Relaxed structures from a DFT study of a Si dangling bond (backed by three O) near the interface of SiO2 on Si(001) (model 3)

They can include metastable forms and reference structures, such as a clean host or a free molecule. Learned potentials proposed many of the starting structures, and made any amorphous part.

A reaction's end (H8NO69Si133, net moment 1 μB), relaxed in r2SCAN:
211
Lattice="10.8886 0 0 0 10.8886 0 0.5359 0.1607 30.0152" pbc="T T T"
O 2.81 8.207 0.11
O 8.321 2.714 0.224
Si 4.404 4.105 0.641
Si 1.667 7.113 0.61
Si 3.93 9.318 0.632
Si 1.308 1.317 0.736
Si 7.253 1.583 0.79
Si 7.458 7.385 0.779
Si 9.142 9.094 0.76
Si 9.422 3.781 0.852
Si 2.82 5.414 1.834
Si 5.577 8.22 1.936
Si 2.84 0.041 1.967
Si 8.325 5.526 1.974
Si 0.093 8.21 1.967
Si 5.679 2.781 2.062
Si 8.3 10.847 2.086
Si 10.926 2.623 2.177
Si 4.23 1.394 3.329
Si 1.492 4.089 3.313
Si 4.22 6.771 3.252
Si 1.459 9.573 3.341
Si 6.984 4.178 3.404
Si 9.718 6.797 3.378
Si 6.842 9.573 3.404
Si 9.623 1.269 3.517
Si 2.854 8.158 4.615
Si 2.857 2.746 4.676
Si 8.289 2.746 4.742
Si 0.168 5.434 4.721
Si 5.554 5.482 4.711
Si 8.282 8.176 4.667
Si 5.534 0.048 4.752
Si 0.144 10.851 4.801
Si 1.524 6.82 6.048
Si 4.174 9.521 6.045
Si 1.505 1.383 6.073
Si 6.917 1.402 6.096
Si 4.207 4.102 6.06
Si 9.682 4.078 6.082
Si 6.934 6.836 6.064
Si 9.629 9.498 6.093
Si 0.14 2.721 7.441
Si 5.561 2.756 7.43
Si 8.299 5.447 7.399
Si 2.863 5.463 7.424
Si 11.019 8.148 7.408
Si 5.56 8.194 7.412
Si 2.839 10.889 7.414
Si 8.287 10.904 7.424
Si 4.199 1.379 8.758
Si 9.651 1.366 8.803
Si 1.506 4.087 8.781
Si 6.946 4.101 8.784
Si 4.22 6.827 8.797
Si 9.666 6.789 8.767
Si 1.471 9.528 8.772
Si 6.911 9.557 8.783
Si 2.87 2.732 10.138
Si 11.024 5.428 10.126
Si 5.595 5.46 10.143
Si 2.839 8.191 10.142
Si 8.287 8.158 10.086
Si 5.545 10.938 10.126
Si 11.014 10.88 10.146
Si 8.288 2.737 10.16
Si 1.514 1.358 11.486
Si 6.877 1.404 11.517
Si 4.244 4.092 11.505
Si 9.675 4.091 11.516
Si 1.499 6.778 11.485
Si 6.962 6.82 11.501
Si 9.621 9.499 11.461
Si 4.187 9.593 11.492
Si 11.057 2.712 12.829
Si 10.957 8.093 12.796
Si 5.577 8.227 12.781
Si 8.215 10.848 12.778
Si 2.906 5.455 12.855
Si 8.32 5.458 12.887
Si 2.847 10.93 12.916
Si 5.56 2.778 12.954
Si 9.599 1.315 14.042
Si 1.426 9.441 14.098
Si 1.564 4.06 14.194
Si 4.277 6.897 14.172
Si 6.883 9.53 14.223
Si 6.968 4.162 14.311
Si 9.662 6.796 14.297
Si 4.199 1.415 14.351
Si 10.88 10.751 15.361
Si 8.373 2.678 15.502
Si 2.811 8.18 15.491
Si 11.102 5.397 15.556
Si 5.758 5.759 15.618
Si 8.259 8.198 15.61
Si 5.58 10.907 15.649
Si 3.047 2.981 15.726
O 1.06 0.866 16.104
Si 10.106 3.655 16.747
Si 4.215 4.634 16.839
Si 7.266 1.152 16.898
Si 1.792 6.564 16.858
Si 3.998 9.635 16.864
Si 9.396 9.758 16.877
Si 0.819 2.023 17.207
O 2.336 2.616 17.224
Si 6.903 7.137 17.219
O 3.014 5.615 17.41
O 8.345 10.91 17.426
H 3.097 10.561 17.608
O 5.004 4.011 18.131
H 9.717 4.026 18.121
O 6.746 1.99 18.21
O 1.073 7.206 18.18
O 9.987 9.002 18.222
Si 5.372 8.536 18.355
O 11.2 1.266 18.553
Si 6.308 3.406 18.851
O 7.553 4.455 18.885
O 9.551 6.433 18.926
Si 10.61 7.67 18.913
Si 7.97 6.027 19.081
O 5.984 9.811 19.235
O 4.77 7.518 19.522
Si 10.903 1.231 20.124
O 5.856 3.128 20.372
O 11.032 8.094 20.428
O 9.312 1.162 20.489
O 7.699 6.327 20.682
Si 5.638 10.398 20.702
O 0.681 10.753 20.714
O 4.657 0.793 20.754
O 0.652 2.561 20.762
O 3.26 2.967 20.987
Si 4.559 7.67 21.118
Si 4.726 2.348 21.203
Si 10.911 9.415 21.342
O 7.016 10.882 21.38
O 1.569 4.93 21.459
O 3.034 7.248 21.477
O 4.886 9.211 21.534
Si 8.58 0.23 21.603
Si 1.8 3.312 21.591
O 9.333 9.684 21.618
O 5.523 6.711 21.993
Si 7.019 6.123 22.135
Si 2.332 6.065 22.319
O 6.98 4.568 22.623
O 5.205 2.525 22.753
O 0.769 9.168 22.758
O 8.756 0.927 23.048
O 1.651 2.77 23.116
O 3.482 5.258 23.123
O 7.77 6.963 23.313
O 1.347 6.698 23.438
Si 6.208 3.504 23.575
H 2.003 3.311 23.831
Si 0.66 8.068 23.922
O 10.039 7.779 24.329
O 7.219 2.563 24.418
Si 8.103 1.21 24.486
O 5.342 4.35 24.66
Si 3.937 5.129 24.654
Si 8.585 7.209 24.685
O 7.178 10.818 24.932
H 2.491 0.323 24.979
O 1.423 8.687 25.215
O 2.745 4.25 25.331
O 4.071 6.597 25.32
H 3.922 10.501 25.409
O 9.342 1.435 25.503
O 8.727 5.809 25.494
O 7.907 8.341 25.641
O 5.402 8.9 25.751
N 3.007 10.802 25.76
Si 6.901 9.57 25.939
O 0.798 2.652 26.157
H 3.172 0.676 26.433
Si 4.578 7.653 26.434
Si 2.1 9.351 26.488
Si 10.168 2.235 26.635
Si 2.051 3.569 26.626
O 9.387 3.617 26.946
Si 9 5.196 26.974
O 3.26 8.402 27.06
O 3.172 2.572 27.26
O 5.323 4.146 27.395
O 6.962 10.176 27.437
O 5.44 6.831 27.519
O 1.102 10.027 27.512
O 1.658 4.739 27.64
O 10.238 6.029 27.633
O 5.369 1.406 27.692
O 7.635 5.36 27.813
O 10.344 1.192 27.863
Si 4.613 2.81 28.002
Si 6.056 5.431 28.108
Si 6.166 0.222 28.511
Si 0.588 5.529 28.578
Si 11.012 10.796 28.605
O 9.945 9.736 29.175
O 1.395 6.743 29.263
O 5.088 10.18 29.273
H 7.703 7.303 29.358
O 7.2 0.965 29.476
O 4.437 3.103 29.57
O 10.872 4.47 29.609
O 5.775 5.34 29.694
O 1.009 0.371 29.846
H 2.358 2.428 29.757

A reaction's end (H8NO69Si133, net moment 1 μB), relaxed in r2SCAN:
211
Lattice="10.8886 0 0 0 10.8886 0 0.5359 0.1607 30.0152" pbc="T T T"
O 2.824 8.208 0.135
O 8.33 2.721 0.222
Si 4.403 4.128 0.612
Si 1.666 7.121 0.59
Si 3.943 9.329 0.609
Si 1.295 1.293 0.694
Si 7.257 1.58 0.745
Si 7.463 7.393 0.747
Si 9.152 9.113 0.719
Si 9.445 3.79 0.81
Si 2.826 5.428 1.831
Si 8.334 5.534 1.947
Si 5.589 8.224 1.924
Si 2.842 0.049 1.952
Si 5.682 2.787 2.03
Si 0.1 8.225 1.953
Si 8.308 10.86 2.069
Si 0.056 2.632 2.152
Si 4.231 6.778 3.245
Si 4.239 1.401 3.31
Si 1.498 4.1 3.303
Si 1.466 9.584 3.33
Si 6.992 4.178 3.377
Si 9.725 6.805 3.359
Si 6.853 9.581 3.389
Si 9.639 1.28 3.495
Si 2.862 8.168 4.619
Si 5.543 0.056 4.747
Si 2.866 2.753 4.675
Si 8.301 2.752 4.738
Si 0.172 5.447 4.72
Si 5.568 5.483 4.704
Si 8.289 8.182 4.673
Si 0.153 10.863 4.798
Si 1.53 6.829 6.05
Si 4.185 9.532 6.046
Si 1.512 1.39 6.075
Si 6.926 1.407 6.093
Si 4.22 4.109 6.06
Si 9.69 4.089 6.081
Si 6.939 6.837 6.065
Si 9.64 9.509 6.094
Si 0.148 2.73 7.449
Si 5.572 2.761 7.44
Si 2.872 5.471 7.432
Si 8.307 5.455 7.412
Si 0.14 8.158 7.421
Si 5.568 8.199 7.421
Si 2.847 10.898 7.425
Si 8.295 10.912 7.436
Si 4.208 1.386 8.769
Si 9.661 1.373 8.815
Si 1.514 4.094 8.792
Si 6.952 4.108 8.797
Si 4.229 6.833 8.808
Si 9.676 6.797 8.779
Si 1.481 9.537 8.786
Si 6.919 9.562 8.793
Si 5.553 0.054 10.141
Si 11.033 5.436 10.143
Si 8.294 8.164 10.104
Si 2.879 2.739 10.155
Si 8.297 2.744 10.178
Si 5.603 5.467 10.161
Si 2.848 8.197 10.16
Si 11.024 10.888 10.165
Si 1.523 1.366 11.505
Si 6.884 1.409 11.532
Si 4.252 4.1 11.525
Si 9.684 4.099 11.534
Si 1.507 6.783 11.504
Si 6.97 6.826 11.52
Si 9.63 9.505 11.48
Si 4.197 9.599 11.51
Si 10.965 8.096 12.818
Si 5.586 8.233 12.804
Si 8.22 10.853 12.796
Si 11.065 2.719 12.852
Si 2.913 5.461 12.88
Si 8.329 5.464 12.909
Si 2.857 10.936 12.937
Si 5.571 2.785 12.974
Si 9.603 1.322 14.058
Si 1.436 9.443 14.115
Si 1.57 4.066 14.221
Si 4.287 6.901 14.194
Si 6.894 9.535 14.245
Si 6.977 4.169 14.334
Si 9.671 6.801 14.323
Si 4.209 1.421 14.371
Si 10.89 10.759 15.374
Si 8.386 2.686 15.525
Si 2.82 8.185 15.511
Si 11.108 5.398 15.586
Si 5.77 5.768 15.642
Si 8.271 8.206 15.633
Si 5.588 10.913 15.666
Si 3.054 2.983 15.752
O 1.076 0.895 16.076
Si 10.12 3.65 16.781
Si 7.272 1.161 16.917
Si 4.224 4.64 16.862
Si 1.797 6.574 16.884
Si 4.008 9.642 16.88
Si 9.412 9.769 16.9
Si 0.832 2.007 17.23
O 2.346 2.61 17.244
Si 6.919 7.141 17.243
O 3.02 5.621 17.421
O 8.354 10.919 17.43
H 3.1 10.575 17.606
O 5.018 4.019 18.142
H 9.72 4.027 18.149
O 6.754 2.004 18.218
O 1.08 7.223 18.195
O 9.995 9.008 18.233
Si 5.384 8.544 18.371
O 11.207 1.193 18.534
Si 6.317 3.415 18.877
O 7.562 4.463 18.892
O 9.564 6.444 18.935
Si 10.621 7.685 18.946
Si 7.988 6.03 19.117
O 6.006 9.818 19.229
O 4.773 7.522 19.514
Si 10.933 1.213 20.124
O 5.859 3.133 20.386
O 11.04 8.117 20.446
O 9.344 1.149 20.49
O 4.695 0.788 20.748
O 0.678 2.586 20.658
O 7.721 6.325 20.708
Si 5.674 10.395 20.713
O 0.721 10.757 20.742
O 3.267 2.942 20.993
Si 4.564 7.668 21.121
Si 4.734 2.338 21.222
O 1.609 4.954 21.357
Si 10.96 9.422 21.401
O 7.061 10.862 21.371
Si 1.794 3.337 21.543
O 3.038 7.265 21.468
O 4.923 9.202 21.528
Si 8.617 0.241 21.632
O 9.387 9.707 21.686
O 5.519 6.683 21.965
Si 7.015 6.111 22.159
Si 2.335 6.06 22.289
O 6.986 4.553 22.623
O 5.217 2.512 22.761
O 0.842 9.128 22.781
O 8.751 0.989 23.05
O 1.532 2.835 23.052
O 3.487 5.24 23.081
O 7.718 6.962 23.346
O 1.338 6.65 23.405
Si 6.207 3.5 23.59
H 1.972 3.257 23.797
Si 0.685 8.025 23.951
O 10.031 7.734 24.235
H 0.679 0.409 24.416
O 7.206 2.569 24.448
Si 8.093 1.216 24.499
Si 3.924 5.132 24.623
O 5.335 4.359 24.651
Si 8.592 7.214 24.686
H 3.345 10.724 24.804
O 7.187 10.803 24.898
O 2.741 4.234 25.289
O 4.056 6.586 25.295
O 1.388 8.525 25.296
O 9.302 1.445 25.544
O 8.727 5.81 25.502
O 7.972 8.368 25.651
O 5.454 8.823 25.693
N 2.812 10.792 25.656
Si 6.894 9.554 25.9
H 3.052 0.727 26.185
O 0.752 2.735 26.153
Si 4.546 7.667 26.402
Si 2.148 9.433 26.4
Si 10.163 2.244 26.644
Si 2.039 3.598 26.596
O 9.354 3.613 26.996
Si 8.979 5.194 26.98
O 3.258 8.401 27.043
O 3.136 2.627 27.291
O 5.313 4.158 27.401
O 6.934 10.185 27.401
O 5.407 6.837 27.509
O 1.669 4.804 27.594
O 1.139 9.955 27.558
O 5.372 1.449 27.717
O 10.204 6.035 27.664
O 7.618 5.382 27.825
O 10.391 1.195 27.866
Si 4.582 2.832 27.994
Si 6.033 5.457 28.084
Si 6.16 0.235 28.468
Si 0.592 5.546 28.542
Si 11.05 10.763 28.557
O 9.931 9.743 29.155
O 1.375 6.751 29.28
H 7.708 7.318 29.33
O 5.107 10.2 29.284
O 7.221 0.942 29.453
O 4.41 3.128 29.577
O 10.92 4.462 29.593
H 2.345 2.383 29.699
O 5.767 5.369 29.688
O 0.965 0.33 29.884

A reaction's end (H8NO69Si133, net moment 1 μB), relaxed in r2SCAN:
211
Lattice="10.8886 0 0 0 10.8886 0 0.5359 0.1607 30.0152" pbc="T T T"
O 2.81 8.208 0.11
O 8.321 2.714 0.224
Si 4.404 4.105 0.641
Si 1.667 7.113 0.61
Si 3.93 9.318 0.632
Si 1.309 1.319 0.737
Si 7.253 1.584 0.79
Si 7.458 7.386 0.779
Si 9.143 9.095 0.76
Si 9.421 3.782 0.852
Si 2.82 5.414 1.834
Si 5.577 8.221 1.935
Si 2.84 0.041 1.968
Si 8.325 5.526 1.974
Si 0.093 8.211 1.967
Si 5.679 2.781 2.063
Si 8.3 10.848 2.086
Si 10.925 2.622 2.177
Si 4.23 1.394 3.33
Si 1.492 4.089 3.312
Si 4.22 6.772 3.252
Si 1.459 9.573 3.341
Si 6.984 4.178 3.404
Si 9.718 6.797 3.378
Si 6.842 9.573 3.404
Si 9.622 1.269 3.518
Si 2.855 8.158 4.615
Si 2.857 2.747 4.675
Si 8.289 2.747 4.743
Si 0.168 5.434 4.721
Si 5.553 5.482 4.711
Si 8.282 8.176 4.667
Si 5.534 0.048 4.753
Si 0.144 10.851 4.801
Si 1.524 6.82 6.047
Si 4.174 9.521 6.045
Si 1.504 1.383 6.073
Si 6.916 1.402 6.096
Si 4.207 4.103 6.06
Si 9.682 4.078 6.082
Si 6.934 6.836 6.064
Si 9.628 9.498 6.093
Si 0.14 2.721 7.441
Si 5.56 2.757 7.43
Si 8.299 5.447 7.399
Si 2.863 5.463 7.424
Si 11.019 8.148 7.408
Si 5.56 8.194 7.412
Si 2.839 10.889 7.414
Si 8.287 10.905 7.425
Si 4.199 1.379 8.758
Si 9.651 1.366 8.803
Si 1.506 4.087 8.781
Si 6.945 4.101 8.784
Si 4.22 6.827 8.797
Si 9.666 6.79 8.767
Si 1.471 9.528 8.771
Si 6.911 9.557 8.783
Si 2.87 2.732 10.138
Si 11.023 5.428 10.126
Si 5.595 5.46 10.143
Si 2.838 8.191 10.142
Si 8.286 8.158 10.086
Si 5.544 10.938 10.126
Si 11.014 10.88 10.146
Si 8.288 2.738 10.159
Si 1.514 1.358 11.486
Si 6.877 1.404 11.517
Si 4.244 4.092 11.505
Si 9.675 4.091 11.516
Si 1.499 6.778 11.485
Si 6.962 6.82 11.501
Si 9.621 9.499 11.462
Si 4.186 9.594 11.492
Si 11.057 2.712 12.829
Si 10.957 8.094 12.796
Si 5.577 8.227 12.781
Si 8.215 10.848 12.778
Si 2.906 5.455 12.855
Si 8.32 5.458 12.887
Si 2.847 10.93 12.916
Si 5.56 2.778 12.954
Si 9.599 1.315 14.042
Si 1.426 9.441 14.098
Si 1.564 4.06 14.194
Si 4.276 6.897 14.172
Si 6.883 9.531 14.223
Si 6.967 4.162 14.311
Si 9.662 6.796 14.297
Si 4.199 1.415 14.351
Si 10.88 10.751 15.361
Si 8.373 2.678 15.502
Si 2.811 8.18 15.49
Si 11.102 5.397 15.556
Si 5.758 5.759 15.618
Si 8.259 8.198 15.61
Si 5.58 10.907 15.649
Si 3.047 2.981 15.725
O 1.06 0.865 16.105
Si 10.106 3.655 16.747
Si 4.215 4.634 16.839
Si 7.265 1.152 16.898
Si 1.792 6.564 16.858
Si 3.998 9.635 16.864
Si 9.396 9.758 16.877
Si 0.819 2.023 17.207
O 2.335 2.616 17.223
Si 6.903 7.137 17.219
O 3.014 5.614 17.41
O 8.345 10.91 17.426
H 3.097 10.561 17.608
O 5.004 4.01 18.131
H 9.717 4.025 18.122
O 6.746 1.99 18.21
O 1.073 7.206 18.18
O 9.986 9.001 18.222
Si 5.372 8.535 18.354
O 11.201 1.267 18.553
Si 6.308 3.406 18.851
O 7.552 4.454 18.886
O 9.551 6.433 18.926
Si 10.61 7.669 18.912
Si 7.97 6.026 19.081
O 5.984 9.81 19.235
O 4.77 7.517 19.521
Si 10.903 1.23 20.124
O 5.855 3.128 20.372
O 11.031 8.094 20.427
O 9.311 1.16 20.488
O 7.699 6.327 20.682
Si 5.638 10.397 20.703
O 0.68 10.752 20.713
O 4.657 0.792 20.755
O 0.65 2.56 20.763
O 3.259 2.965 20.987
Si 4.558 7.669 21.118
Si 4.725 2.347 21.204
Si 10.911 9.414 21.342
O 7.016 10.879 21.381
O 1.569 4.929 21.459
O 3.033 7.247 21.476
O 4.886 9.21 21.534
Si 8.58 0.229 21.603
Si 1.799 3.311 21.592
O 9.334 9.683 21.618
O 5.522 6.71 21.992
Si 7.019 6.122 22.135
Si 2.331 6.064 22.318
O 6.98 4.568 22.622
O 5.205 2.525 22.753
O 0.77 9.167 22.757
O 8.756 0.927 23.047
O 1.65 2.771 23.117
O 3.482 5.258 23.123
O 7.768 6.963 23.314
O 1.347 6.697 23.438
Si 6.208 3.504 23.574
H 2.002 3.312 23.832
Si 0.66 8.067 23.921
O 10.038 7.78 24.327
O 7.218 2.562 24.417
Si 8.104 1.21 24.485
O 5.343 4.35 24.659
Si 3.938 5.13 24.653
Si 8.584 7.209 24.684
O 7.179 10.817 24.932
H 2.488 0.325 24.98
O 1.423 8.685 25.214
O 2.746 4.25 25.332
O 4.072 6.598 25.319
H 3.918 10.498 25.403
O 9.342 1.436 25.502
O 8.729 5.809 25.493
O 7.907 8.341 25.642
O 5.402 8.901 25.75
N 3.005 10.801 25.759
Si 6.902 9.57 25.938
O 0.798 2.653 26.157
H 3.175 0.674 26.432
Si 4.579 7.653 26.433
Si 2.099 9.35 26.488
Si 10.169 2.235 26.634
Si 2.052 3.569 26.627
O 9.387 3.618 26.946
Si 9.001 5.197 26.974
O 3.26 8.402 27.059
O 3.172 2.572 27.261
O 5.324 4.146 27.395
O 6.962 10.176 27.436
O 5.44 6.831 27.519
O 1.101 10.025 27.511
O 1.659 4.738 27.641
O 10.239 6.029 27.633
O 5.37 1.406 27.69
O 7.635 5.361 27.811
O 10.344 1.192 27.862
Si 4.614 2.811 28.001
Si 6.056 5.431 28.107
Si 6.166 0.222 28.511
Si 0.588 5.53 28.578
Si 11.014 10.797 28.604
O 9.946 9.738 29.176
O 1.395 6.744 29.262
O 5.088 10.18 29.273
H 7.704 7.302 29.358
O 7.2 0.965 29.476
O 4.439 3.103 29.57
O 10.872 4.471 29.61
O 5.776 5.341 29.694
O 1.014 0.373 29.843
H 2.359 2.434 29.761

A reaction's end (H8NO69Si133, net moment 1 μB), relaxed in r2SCAN:
211
Lattice="10.8886 0 0 0 10.8886 0 0.5359 0.1607 30.0152" pbc="T T T"
O 2.804 8.196 0.127
O 8.317 2.708 0.22
Si 4.382 4.129 0.609
Si 1.643 7.114 0.584
Si 3.926 9.316 0.603
Si 1.273 1.283 0.692
Si 7.241 1.57 0.746
Si 7.442 7.382 0.748
Si 9.124 9.107 0.724
Si 9.43 3.78 0.806
Si 2.804 5.424 1.83
Si 2.825 0.039 1.945
Si 8.319 5.524 1.944
Si 0.08 8.219 1.948
Si 5.568 8.213 1.925
Si 5.664 2.783 2.023
Si 8.287 10.853 2.077
Si 0.04 2.625 2.152
Si 4.212 6.769 3.245
Si 4.221 1.394 3.303
Si 1.482 4.093 3.303
Si 1.45 9.575 3.326
Si 6.976 4.169 3.373
Si 9.708 6.796 3.356
Si 6.832 9.571 3.391
Si 9.624 1.273 3.495
Si 2.845 8.16 4.618
Si 5.524 0.049 4.744
Si 2.851 2.744 4.671
Si 8.285 2.744 4.737
Si 0.156 5.439 4.718
Si 5.552 5.473 4.701
Si 8.273 8.172 4.671
Si 0.138 10.854 4.796
Si 1.514 6.82 6.048
Si 4.168 9.525 6.044
Si 1.498 1.381 6.072
Si 6.91 1.398 6.091
Si 4.205 4.099 6.057
Si 9.674 4.081 6.08
Si 6.923 6.828 6.063
Si 9.625 9.5 6.091
Si 0.133 2.721 7.447
Si 5.557 2.752 7.438
Si 8.291 5.447 7.411
Si 2.857 5.462 7.429
Si 11.013 8.149 7.42
Si 5.553 8.191 7.417
Si 2.832 10.89 7.424
Si 8.28 10.903 7.433
Si 4.194 1.377 8.767
Si 9.647 1.363 8.812
Si 1.501 4.085 8.789
Si 6.938 4.098 8.795
Si 4.215 6.824 8.805
Si 9.661 6.787 8.777
Si 1.466 9.528 8.784
Si 6.905 9.553 8.79
Si 11.02 5.426 10.14
Si 8.281 8.155 10.102
Si 5.54 10.934 10.138
Si 2.866 2.73 10.153
Si 8.284 2.735 10.175
Si 5.589 5.459 10.159
Si 2.834 8.187 10.158
Si 11.01 10.879 10.163
Si 1.511 1.357 11.503
Si 6.872 1.399 11.529
Si 4.239 4.091 11.522
Si 9.672 4.089 11.532
Si 1.494 6.773 11.501
Si 6.957 6.816 11.518
Si 9.617 9.495 11.477
Si 4.185 9.589 11.508
Si 11.054 2.71 12.85
Si 10.952 8.086 12.816
Si 5.575 8.223 12.802
Si 8.208 10.844 12.793
Si 2.901 5.452 12.878
Si 8.317 5.455 12.907
Si 2.845 10.926 12.934
Si 5.559 2.776 12.97
Si 9.593 1.31 14.055
Si 1.424 9.433 14.112
Si 1.558 4.056 14.22
Si 4.275 6.892 14.191
Si 6.885 9.525 14.243
Si 6.966 4.159 14.331
Si 9.659 6.79 14.322
Si 4.199 1.413 14.366
Si 10.88 10.748 15.373
Si 8.378 2.675 15.52
Si 2.808 8.175 15.507
Si 11.097 5.387 15.588
Si 5.76 5.758 15.638
Si 8.262 8.196 15.634
Si 3.045 2.974 15.749
Si 5.58 10.906 15.66
O 1.066 0.886 16.072
Si 10.11 3.637 16.782
Si 7.265 1.151 16.911
Si 4.214 4.632 16.858
Si 1.786 6.565 16.884
Si 3.996 9.637 16.87
Si 9.405 9.758 16.903
Si 0.825 1.994 17.23
O 2.338 2.599 17.241
Si 6.907 7.131 17.241
O 3.009 5.611 17.418
O 8.345 10.909 17.428
H 3.089 10.567 17.599
O 5.01 4.013 18.137
H 9.705 4.013 18.149
O 6.748 1.998 18.209
O 1.072 7.215 18.197
O 9.989 9 18.239
Si 5.366 8.533 18.36
O 11.212 1.175 18.534
Si 6.308 3.407 18.871
O 7.551 4.458 18.898
O 9.555 6.437 18.936
Si 10.614 7.676 18.951
Si 7.978 6.026 19.118
O 5.989 9.801 19.226
O 4.737 7.512 19.493
Si 10.923 1.19 20.121
O 5.848 3.112 20.376
O 9.33 1.119 20.468
O 11.037 8.1 20.454
O 0.661 2.56 20.67
O 7.713 6.329 20.708
Si 5.657 10.371 20.711
O 4.681 0.768 20.753
O 0.711 10.738 20.751
O 3.256 2.923 20.982
Si 4.535 7.645 21.101
Si 4.723 2.321 21.214
O 1.589 4.924 21.364
Si 10.948 9.404 21.41
O 7.046 10.837 21.367
Si 1.785 3.308 21.545
O 3.01 7.243 21.455
O 4.905 9.174 21.519
Si 8.602 0.218 21.617
O 9.371 9.684 21.677
O 5.485 6.642 21.927
Si 6.986 6.097 22.146
Si 2.316 6.038 22.284
O 6.982 4.536 22.601
O 5.212 2.507 22.75
O 0.814 9.126 22.806
O 8.749 0.977 23.027
O 1.547 2.794 23.056
O 3.47 5.224 23.078
O 1.317 6.632 23.396
O 7.641 6.952 23.358
Si 6.206 3.491 23.578
H 1.98 3.23 23.796
Si 0.638 7.989 23.947
O 9.977 7.686 24.17
O 7.216 2.563 24.431
Si 8.101 1.207 24.48
O 5.34 4.363 24.636
Si 3.921 5.125 24.617
H 2.893 10.751 24.608
Si 8.548 7.193 24.677
O 7.2 10.794 24.887
H 4.778 1.416 25.098
O 2.747 4.224 25.293
O 4.045 6.587 25.276
O 1.286 8.459 25.329
O 9.326 1.429 25.508
O 8.695 5.792 25.495
N 2.612 10.767 25.574
O 7.964 8.359 25.651
O 5.448 8.823 25.682
Si 6.888 9.551 25.893
H 2.952 0.695 26.057
O 0.741 2.738 26.141
Si 4.528 7.673 26.382
Si 2.072 9.401 26.388
Si 10.157 2.232 26.629
Si 2.029 3.593 26.594
O 9.328 3.59 26.983
Si 8.951 5.173 26.972
O 3.238 8.417 27.008
O 3.11 2.612 27.299
O 5.28 4.152 27.395
O 6.923 10.187 27.391
O 5.379 6.835 27.494
O 1.653 4.802 27.586
O 1.114 9.898 27.602
O 5.355 1.444 27.737
O 10.177 6.013 27.656
O 10.385 1.176 27.845
O 7.589 5.365 27.816
Si 4.557 2.824 27.997
Si 6.003 5.453 28.072
Si 6.148 0.224 28.47
Si 0.57 5.534 28.535
Si 11.023 10.746 28.563
O 9.887 9.746 29.162
O 1.348 6.742 29.275
H 7.689 7.308 29.33
O 5.099 10.178 29.279
O 7.211 0.923 29.458
O 4.383 3.128 29.578
O 10.904 4.447 29.586
H 2.323 2.367 29.693
O 5.738 5.37 29.678
O 0.927 0.326 29.892
